Relaxed crystal structures

Sr2Pd3In (R-3m), relaxed in r2SCAN:
{"group": "R-3m", "cell": {"a": 5.89, "c": 13.134}, "sites": [["Sr", "6c", 0, 0, 0.3727], ["Pd", "9d", 0.5, 0, 0.5], ["In", "3a", 0, 0, 0]]}

TbPd3Au2 (Cmmm), relaxed in r2SCAN:
{"group": "Cmmm", "cell": {"a": 4.151, "b": 12.613, "c": 3.973}, "sites": [["Tb", "2a", 0, 0, 0], ["Pd", "2c", 0.5, 0, 0.5], ["Pd", "4j", 0, 0.1701, 0.5], ["Au", "4i", 0, 0.3333, 0]]}

Na2Pd3Tl (R-3m), relaxed in r2SCAN:
{"group": "R-3m", "cell": {"a": 5.531, "c": 13.306}, "sites": [["Na", "6c", 0, 0, 0.3815], ["Pd", "9d", 0.5, 0, 0.5], ["Tl", "3a", 0, 0, 0]]}

NaPd3Sn2 (P6mm), relaxed in r2SCAN:
{"group": "P6mm", "cell": {"a": 5.753, "c": 4.272}, "sites": [["Na", "1a", 0, 0, 0], ["Pd", "3c", 0.5, 0, 0.2193], ["Sn", "2b", "1/3", "2/3", 0.7181]]}

NaPd3InSn (P3m1), relaxed in r2SCAN:
{"group": "P3m1", "cell": {"a": 5.725, "c": 4.303}, "sites": [["Na", "1a", 0, 0, 0], ["Pd", "3d", 0.5006, 0.4994, 0.2105], ["In", "1b", "1/3", "2/3", 0.7091], ["Sn", "1c", "2/3", "1/3", 0.7092]]}

LaPd3In2 (P6/mmm), relaxed in r2SCAN:
{"group": "P6/mmm", "cell": {"a": 5.799, "c": 4.299}, "sites": [["La", "1a", 0, 0, 0], ["Pd", "3g", 0.5, 0, 0.5], ["In", "2c", "1/3", "2/3", 0]]}

ScPd3Zn2 (Cmmm), relaxed in r2SCAN:
{"group": "Cmmm", "cell": {"a": 4.111, "b": 12.174, "c": 3.607}, "sites": [["Sc", "2a", 0, 0, 0], ["Pd", "2c", 0.5, 0, 0.5], ["Pd", "4j", 0, 0.1698, 0.5], ["Zn", "4i", 0, 0.3309, 0]]}
